Relaxed structures: Cu2ZnBr4

In Cu2ZnBr4, one Cu atom in 8 was replaced by Cd or Pb. All runs used one cell of 28 atoms, in which the atoms and the lattice relaxed.

Cu2ZnBr4 (P-42m), relaxed in r2SCAN (VASP):
{"group": "P-42m", "cell": {"a": 5.653, "c": 5.516}, "sites": [["Br", "4n", 0.2464, 0.2464, 0.2563], ["Cu", "2e", 0, 0.5, 0], ["Zn", "1b", 0.5, 0.5, 0.5]]}

Cu2ZnBr4 (P-42m), relaxed in PBEsol (VASP):
{"group": "P-42m", "cell": {"a": 5.59, "c": 5.447}, "sites": [["Br", "4n", 0.2437, 0.2437, 0.2559], ["Cu", "2e", 0, 0.5, 0], ["Zn", "1b", 0.5, 0.5, 0.5]]}

Cd substituting for Cu in Cu2ZnBr4 (P-42m), 1 in 8, spin-polarized, relaxed in r2SCAN (VASP):
{"group": "I222", "cell": {"a": 11.166, "b": 11.354, "c": 11.671}, "sites": [["Br", "8k", 0.1214, 0.129, 0.8791], ["Br", "8k", 0.1252, 0.379, 0.6273], ["Br", "8k", 0.1271, 0.1211, 0.3751], ["Br", "8k", 0.1489, 0.3548, 0.1421], ["Cd", "2d", 0, 0.5, 0], ["Cu", "2a", 0, 0, 0], ["Cu", "2b", 0, 0.5, 0.5], ["Cu", "2c", 0, 0, 0.5], ["Cu", "8k", 0.0013, 0.2482, 0.7455], ["Zn", "8k", 0.2419, 0.0024, 0.7564]]}

Cd substituting for Cu in Cu2ZnBr4 (P-42m), 1 in 8, spin-polarized, relaxed in PBEsol (VASP):
{"group": "I222", "cell": {"a": 11.042, "b": 11.214, "c": 11.517}, "sites": [["Br", "8k", 0.1221, 0.1295, 0.8797], ["Br", "8k", 0.1243, 0.3763, 0.6256], ["Br", "8k", 0.1269, 0.123, 0.3768], ["Br", "8k", 0.1475, 0.3543, 0.1396], ["Cd", "2d", 0, 0.5, 0], ["Cu", "2a", 0, 0, 0], ["Cu", "2b", 0, 0.5, 0.5], ["Cu", "2c", 0, 0, 0.5], ["Cu", "8k", 0.0008, 0.2472, 0.7463], ["Zn", "8k", 0.2433, 0.0008, 0.7562]]}

Pb substituting for Cu in Cu2ZnBr4 (P-42m), 1 in 8, spin-polarized, relaxed in r2SCAN (VASP):
{"group": "I222", "cell": {"a": 10.954, "b": 11.513, "c": 11.967}, "sites": [["Br", "8k", 0.1213, 0.1216, 0.6297], ["Br", "8k", 0.124, 0.3731, 0.8778], ["Br", "8k", 0.1355, 0.1163, 0.1169], ["Br", "8k", 0.1358, 0.3441, 0.343], ["Cu", "2a", 0, 0, 0], ["Cu", "2c", 0, 0, 0.5], ["Cu", "2d", 0, 0.5, 0], ["Cu", "8k", 0.2437, 0.4971, 0.7522], ["Pb", "2b", 0, 0.5, 0.5], ["Zn", "8k", 0.0043, 0.2312, 0.7693]]}

Pb substituting for Cu in Cu2ZnBr4 (P-42m), 1 in 8, spin-polarized, relaxed in PBEsol (VASP):
{"group": "I222", "cell": {"a": 10.843, "b": 11.427, "c": 11.721}, "sites": [["Br", "8k", 0.1234, 0.1208, 0.6281], ["Br", "8k", 0.1249, 0.3755, 0.8768], ["Br", "8k", 0.1375, 0.1174, 0.1147], ["Br", "8k", 0.1396, 0.3431, 0.3486], ["Cu", "2a", 0, 0, 0], ["Cu", "2c", 0, 0, 0.5], ["Cu", "2d", 0, 0.5, 0], ["Cu", "8k", 0.2445, 0.4987, 0.7496], ["Pb", "2b", 0, 0.5, 0.5], ["Zn", "8k", 0.0038, 0.2318, 0.7685]]}
